Relaxed structures: Fm-3m Pt(111) on R-3c LaAlO3(0001)

8 cells of Pt(111) on 2 of LaAlO3(0001), with [10-1] along [2-1-10]; the film is strained by −3.9% and −3.9% in the plane and +5.3% along its normal. The learned potential PET-MAD placed the film on the substrate, for up to three pairs of terminations. DFT then relaxed up to 6 Å on each side of the interface, with the rest of the substrate held and the rest of the film rigid, and the same atoms of each slab alone.

The interface (Al18La18O54Pt48), relaxed in r2SCAN+rVV10:
138
Lattice="-2.6748 4.6329 0 -8.0244 -4.6329 0 0 0 48" pbc="T T F"
O -5.95 2.6 7.079
La -5.327 -2.929 7.34
O -6.594 -0.942 7.504
O -9.304 -0.268 7.643
Al -8.057 -1.295 8.52
Al -5.385 3.041 8.618
O -2.523 -0.035 9.416
O -6.782 -2.535 9.478
O -9.333 -2.216 9.503
O -4.148 -2.184 9.54
La -10.658 -0.005 9.497
O -4.114 2.171 9.473
La -5.385 -0.006 9.584
O -7.773 -0.012 9.752
Al -2.652 1.532 10.471
Al -5.378 -3.07 10.663
La -8.071 -1.582 11.713
O -5.556 -1.486 11.666
O -3.944 0.643 11.655
O -9.307 0.681 11.741
O -1.303 0.866 11.696
O -2.798 3.088 11.656
La -2.634 -1.514 11.755
O -6.605 1.007 11.768
Al -5.362 0.017 12.786
Al 0 0.002 12.777
O -7.874 -3.089 13.875
La -5.35 -3.089 13.875
O -9.437 -0.902 13.875
O -4.087 -0.902 13.875
O -6.762 -0.642 13.875
O -1.413 -0.642 13.875
O -5.199 1.544 13.875
La -2.675 1.544 13.875
Al -8.024 -1.544 14.964
Al -2.675 -1.544 14.964
O -6.612 -2.186 16.053
O -8.175 0 16.053
La -5.35 0 16.053
O -2.825 0 16.053
La 0 0 16.053
O -6.612 2.186 16.053
O -1.262 2.186 16.053
O -3.937 2.447 16.053
Al -5.35 -3.089 17.142
Al -2.675 1.544 17.142
O -6.762 -3.73 18.231
La -8.024 -1.544 18.231
O -5.199 -1.544 18.231
La -2.675 -1.544 18.231
O -6.762 0.642 18.231
O -1.413 0.642 18.231
O -4.087 0.902 18.231
O -2.524 3.089 18.231
Al -5.35 0 19.32
Al 0 0 19.32
O -8.175 -3.089 20.408
La -5.35 -3.089 20.408
O -6.612 -0.902 20.408
O -9.287 -0.642 20.408
O -3.937 -0.642 20.408
O -5.5 1.544 20.408
La -2.675 1.544 20.408
O -3.937 3.73 20.408
Al -8.028 -1.532 21.502
Al -5.343 3.078 21.513
La -7.996 -4.6 22.557
O -6.737 -2.369 22.607
O -4.085 -2.181 22.643
O -7.92 0.023 22.586
La -5.372 -0.025 22.578
O -2.473 -0.026 22.603
O -4.105 2.101 22.565
O -1.414 2.441 22.551
Al -2.656 1.53 23.61
Al -5.377 -3.072 23.772
O -2.917 3.088 24.624
O -9.387 0.686 24.697
O -6.633 0.801 24.732
La -7.963 -1.462 24.785
O -3.896 0.523 24.788
O -1.199 1.023 24.773
La -5.413 3.011 24.805
O -5.468 -1.518 24.896
Al -2.645 4.542 25.705
Al -5.446 0.042 25.855
O -9.416 -1.009 26.672
La -2.663 1.583 26.695
O -1.365 -0.495 26.798
O -5.046 1.547 26.762
Pt -6.508 -0.727 28.287
Pt -7.896 1.614 28.617
Pt -9.13 -0.707 28.735
Pt -7.839 -3.015 28.803
Pt -5.283 1.588 28.837
Pt -3.924 -0.73 28.862
Pt -1.208 -0.672 28.92
Pt -2.527 1.634 29.356
Pt -7.887 -0.615 31.12
Pt -6.506 -2.934 31.238
Pt -6.552 1.701 31.178
Pt -2.523 3.987 31.244
Pt -5.25 -0.62 31.275
Pt -2.557 -0.587 31.323
Pt -3.941 1.704 31.501
Pt -1.109 1.696 31.505
Pt -5.21 -2.895 33.654
Pt -9.213 -0.584 33.674
Pt -6.559 -0.58 33.65
Pt -3.881 -0.581 33.729
Pt -1.187 -0.584 33.715
Pt -7.85 -2.897 33.775
Pt -5.25 1.731 33.769
Pt -2.538 1.735 33.806
Pt -6.553 -2.765 36.134
Pt -7.89 -0.449 36.134
Pt -5.215 -0.449 36.134
Pt -2.541 -0.449 36.134
Pt -6.553 1.868 36.134
Pt -3.878 1.868 36.134
Pt -1.203 1.868 36.134
Pt -2.541 4.184 36.134
Pt -7.89 -1.997 38.512
Pt -5.215 -1.997 38.512
Pt -9.228 0.319 38.512
Pt -6.553 0.319 38.512
Pt -3.878 0.319 38.512
Pt -1.203 0.319 38.512
Pt -5.215 2.636 38.512
Pt -2.541 2.636 38.512
Pt -7.891 -3.54 40.94
Pt -9.229 -1.223 40.94
Pt -6.554 -1.223 40.94
Pt -3.879 -1.224 40.94
Pt -7.891 1.093 40.94
Pt -5.217 1.093 40.94
Pt -2.542 1.093 40.94
Pt -3.879 3.409 40.94

The strained slab of Fm-3m Pt(111) alone (Pt48), relaxed in r2SCAN+rVV10:
48
Lattice="-2.6748 4.6329 0 -8.0244 -4.6329 0 0 0 25.6" pbc="T T F"
Pt -7.875 -3.201 6.845
Pt -9.213 -0.885 6.844
Pt -6.538 -0.885 6.844
Pt -3.863 -0.885 6.844
Pt -7.875 1.432 6.844
Pt -5.2 1.432 6.845
Pt -2.526 1.432 6.845
Pt -3.863 3.748 6.844
Pt -6.545 -2.948 9.244
Pt -7.882 -0.632 9.244
Pt -5.207 -0.632 9.244
Pt -2.533 -0.632 9.244
Pt -6.545 1.685 9.244
Pt -3.87 1.685 9.244
Pt -1.195 1.685 9.244
Pt -2.533 4.001 9.244
Pt -7.879 -2.862 11.623
Pt -5.205 -2.862 11.622
Pt -9.217 -0.545 11.622
Pt -6.542 -0.545 11.622
Pt -3.867 -0.545 11.622
Pt -1.193 -0.545 11.622
Pt -5.205 1.771 11.623
Pt -2.53 1.771 11.623
Pt -6.541 -2.7 14.018
Pt -7.879 -0.383 14.018
Pt -5.204 -0.383 14.018
Pt -2.529 -0.383 14.018
Pt -6.541 1.933 14.018
Pt -3.866 1.933 14.018
Pt -1.192 1.933 14.018
Pt -2.529 4.249 14.018
Pt -7.878 -1.932 16.396
Pt -5.204 -1.932 16.396
Pt -9.216 0.385 16.396
Pt -6.541 0.385 16.396
Pt -3.866 0.385 16.396
Pt -1.192 0.385 16.396
Pt -5.204 2.701 16.396
Pt -2.529 2.701 16.396
Pt -7.88 -3.474 18.824
Pt -9.217 -1.158 18.824
Pt -6.542 -1.158 18.824
Pt -3.868 -1.158 18.824
Pt -7.88 1.158 18.824
Pt -5.205 1.158 18.824
Pt -2.53 1.158 18.824
Pt -3.868 3.475 18.824
